Relaxed surfaces of NbZr3N4 (C2/m)

Miller indices refer to the conventional cell with roughly a = 10.7 Å, b = 3.2 Å, c = 5.6 Å, beta = 100.0°. A slab's termination, or an adsorbate's site, needn't be the most stable one. Unless it was free, the lattice is the bulk crystal's, which may come from another functional.

A (31-1) slab (20 N, 5 Nb and 15 Zr atoms), relaxed in r2SCAN:
40
Lattice="6.4576 0 0 3.2211 6.3968 0 0 0 24.1388" pbc="T T F"
N 1.65 1.631 7.331
N 4.854 4.821 7.445
N 4.864 1.614 7.483
N 8.085 4.831 7.525
Zr 3.227 0.031 7.612
Zr 6.48 3.157 7.62
Zr 3.217 3.252 7.618
Nb 0.099 0.08 7.763
Nb 1.511 1.552 9.668
N 3.234 0.013 9.757
Zr 4.845 1.621 9.82
N 3.191 3.165 9.774
N 6.424 3.244 9.782
Zr 8.088 4.767 9.84
Zr 4.784 4.864 9.783
N 9.602 6.396 9.902
Zr 3.163 0.11 12.012
N 1.544 1.624 12.015
N 4.841 1.6 12.072
Nb 3.19 3.224 12.069
Zr 6.419 3.224 12.069
N 4.836 4.824 12.124
N 7.996 4.848 12.067
Zr 3.216 6.338 12.127
N 3.235 0.052 14.236
Zr 4.749 1.681 14.298
Zr 7.992 4.827 14.318
N 6.381 0.038 14.382
Zr 1.595 1.584 14.356
N 6.413 3.204 14.357
N 3.189 3.283 14.365
Nb 4.869 4.896 14.47
Nb 6.28 6.368 16.375
Zr 6.389 0.02 16.527
Zr 3.162 3.195 16.521
Zr 6.357 3.291 16.519
N 4.752 1.617 16.614
N 1.525 1.627 16.694
N 7.973 4.834 16.655
N 4.73 4.816 16.808

A (101) slab (20 N, 5 Nb and 15 Zr atoms), relaxed in r2SCAN:
40
Lattice="3.2092 0 0 0 12.8568 0 0 0 24.2266" pbc="T T F"
N 1.605 8.033 7.442
N 1.605 1.68 7.501
N 1.605 4.815 7.482
N 1.605 11.295 7.528
Zr 0 0.08 7.661
Zr 0 6.436 7.674
Zr 0 9.626 7.686
Nb 0 3.263 7.79
N 0 0.024 9.819
Zr 1.605 4.799 9.807
N 0 6.446 9.833
Nb 1.605 8.069 9.805
N 0 9.68 9.814
Zr 1.605 1.638 9.865
N 0 3.224 9.946
Zr 1.605 11.296 9.879
Zr 0 9.603 12.039
Nb 0 0 12.113
N 1.605 1.622 12.116
N 1.605 4.843 12.116
Zr 0 6.428 12.113
N 1.605 8.013 12.11
N 1.605 11.234 12.11
Zr 0 3.254 12.188
Zr 1.605 1.561 14.347
N 0 9.633 14.28
N 0 3.177 14.412
Nb 1.605 4.788 14.422
N 0 6.411 14.393
Zr 1.605 8.058 14.42
Zr 1.605 11.219 14.362
N 0 12.832 14.408
Nb 0 9.593 16.437
Zr 0 3.231 16.54
Zr 0 6.421 16.553
Zr 0 12.777 16.565
N 1.605 1.561 16.699
N 1.605 8.042 16.745
N 1.605 11.177 16.726
N 1.605 4.824 16.784
